Relaxed structures from a DFT study of tmm adsorbed on Al-terminated θ-CuAl2(001)

They can include metastable forms and reference structures, such as a clean host or a free molecule. Learned potentials proposed many of the starting structures, and made any amorphous part.

A slab (Al64C4Cu24H6), relaxed in rev-vdW-DF2 with the first 48 atoms held:
98
Lattice="12.0884 0 0 0 12.0884 0 0 0 22.5" pbc="T T F"
Al 3.979 0.957 6
Al 10.023 0.957 6
Al 0.957 2.065 6
Al 7.001 2.065 6
Al 5.088 3.979 6
Al 11.132 3.979 6
Al 2.065 5.088 6
Al 8.11 5.088 6
Al 3.979 7.001 6
Al 10.023 7.001 6
Al 0.957 8.11 6
Al 7.001 8.11 6
Al 5.088 10.023 6
Al 11.132 10.023 6
Al 2.065 11.132 6
Al 8.11 11.132 6
Cu 0 0 7.218
Cu 6.044 0 7.218
Cu 3.022 3.022 7.218
Cu 9.066 3.022 7.218
Cu 0 6.044 7.218
Cu 6.044 6.044 7.218
Cu 3.022 9.066 7.218
Cu 9.066 9.066 7.218
Al 2.065 0.957 8.435
Al 8.11 0.957 8.435
Al 5.088 2.065 8.435
Al 11.132 2.065 8.435
Al 0.957 3.979 8.435
Al 7.001 3.979 8.435
Al 3.979 5.088 8.435
Al 10.023 5.088 8.435
Al 2.065 7.001 8.435
Al 8.11 7.001 8.435
Al 5.088 8.11 8.435
Al 11.132 8.11 8.435
Al 0.957 10.023 8.435
Al 7.001 10.023 8.435
Al 3.979 11.132 8.435
Al 10.023 11.132 8.435
Cu 0 0 9.653
Cu 6.044 0 9.653
Cu 3.022 3.022 9.653
Cu 9.066 3.022 9.653
Cu 0 6.044 9.653
Cu 6.044 6.044 9.653
Cu 3.022 9.066 9.653
Cu 9.066 9.066 9.653
Al 3.957 0.95 10.803
Al 10.031 0.965 10.845
Al 0.954 2.093 10.813
Al 6.986 2.09 10.807
Al 5.08 3.988 10.788
Al 11.159 3.976 10.813
Al 8.125 5.099 10.803
Al 10.016 6.979 10.803
Al 0.966 8.102 10.788
Al 6.993 8.12 10.818
Al 5.098 10.015 10.818
Al 11.156 10.008 10.807
Al 2.077 11.147 10.803
Al 8.136 11.158 10.803
Al 2.072 5.094 10.943
Al 3.936 6.959 10.872
Cu 6.043 0.004 12.109
Cu 12.078 0.014 12.12
Cu 3.012 3.048 12.143
Cu 9.08 3.012 12.12
Cu 0.025 6.034 12.143
Cu 6.038 6.054 12.127
Cu 3.032 9.06 12.127
Cu 9.07 9.065 12.108
Al 2.069 0.946 13.108
Al 8.136 0.92 13.098
Al 5.13 2.062 13.069
Al 11.263 2.197 13.057
Al 7.018 3.942 13.079
Al 10.012 5.091 13.108
Al 8.164 6.963 13.094
Al 5.184 8.206 13.056
Al 11.128 8.153 13.069
Al 0.92 10.04 13.079
Al 7.026 10.047 13.119
Al 3.941 11.186 13.094
Al 9.987 11.158 13.098
Al 4.311 4.786 13.329
Al 1.763 7.335 13.331
Al 1.025 4.048 13.381
C 3.872 5.129 15.326
C 2.106 6.895 15.326
C 1.467 4.49 15.412
C 2.477 5.499 15.434
H 4.577 5.906 15.651
H 2.884 7.598 15.652
H 1.773 3.502 15.781
H 4.11 4.153 15.773
H 0.48 4.796 15.781
H 1.131 7.133 15.774

A slab (Al64C4Cu24H6), relaxed in rev-vdW-DF2 with the first 48 atoms held:
98
Lattice="12.0884 0 0 0 12.0884 0 0 0 22.5" pbc="T T F"
Al 3.979 0.957 6
Al 10.023 0.957 6
Al 0.957 2.065 6
Al 7.001 2.065 6
Al 5.088 3.979 6
Al 11.132 3.979 6
Al 2.065 5.088 6
Al 8.11 5.088 6
Al 3.979 7.001 6
Al 10.023 7.001 6
Al 0.957 8.11 6
Al 7.001 8.11 6
Al 5.088 10.023 6
Al 11.132 10.023 6
Al 2.065 11.132 6
Al 8.11 11.132 6
Cu 0 0 7.218
Cu 6.044 0 7.218
Cu 3.022 3.022 7.218
Cu 9.066 3.022 7.218
Cu 0 6.044 7.218
Cu 6.044 6.044 7.218
Cu 3.022 9.066 7.218
Cu 9.066 9.066 7.218
Al 2.065 0.957 8.435
Al 8.11 0.957 8.435
Al 5.088 2.065 8.435
Al 11.132 2.065 8.435
Al 0.957 3.979 8.435
Al 7.001 3.979 8.435
Al 3.979 5.088 8.435
Al 10.023 5.088 8.435
Al 2.065 7.001 8.435
Al 8.11 7.001 8.435
Al 5.088 8.11 8.435
Al 11.132 8.11 8.435
Al 0.957 10.023 8.435
Al 7.001 10.023 8.435
Al 3.979 11.132 8.435
Al 10.023 11.132 8.435
Cu 0 0 9.653
Cu 6.044 0 9.653
Cu 3.022 3.022 9.653
Cu 9.066 3.022 9.653
Cu 0 6.044 9.653
Cu 6.044 6.044 9.653
Cu 3.022 9.066 9.653
Cu 9.066 9.066 9.653
Al 6.952 8.133 10.745
Al 3.99 0.941 10.841
Al 9.998 0.961 10.819
Al 0.946 2.084 10.809
Al 7.001 2.081 10.761
Al 5.095 3.972 10.806
Al 11.133 3.981 10.83
Al 2.115 5.105 10.779
Al 9.996 6.978 10.79
Al 0.982 8.1 10.85
Al 5.073 10.021 10.775
Al 11.156 10.002 10.804
Al 2.086 11.124 10.811
Al 8.084 5.067 10.856
Al 4.014 7.003 10.853
Al 8.095 11.143 10.854
Cu 12.085 0 12.119
Cu 3.062 2.985 12.115
Cu 6.022 5.995 12.086
Cu 0.021 6.051 12.132
Cu 9.037 9.108 12.113
Cu 6.042 12.062 12.15
Cu 9.031 3.076 12.182
Cu 3.086 8.998 12.188
Al 5.368 2.234 12.988
Al 2.23 6.798 13.025
Al 8.112 7.037 13.014
Al 6.723 9.775 13.011
Al 2.095 0.904 13.093
Al 8.116 0.976 13.127
Al 11.176 2.121 13.089
Al 0.988 3.956 13.095
Al 9.992 5.194 13.082
Al 11.14 8.157 13.089
Al 0.949 9.987 13.102
Al 3.943 11.127 13.119
Al 9.973 11.201 13.085
Al 4.078 4.856 13.365
Al 7.137 4.268 13.521
Al 5.019 7.725 13.553
C 4.358 4.727 15.475
C 6.831 4.948 15.516
C 5.342 7.003 15.544
C 5.515 5.563 15.585
H 4.489 3.672 15.735
H 3.419 5.151 15.848
H 7.657 5.612 15.793
H 6.223 7.572 15.865
H 6.884 3.996 16.065
H 4.437 7.346 16.066
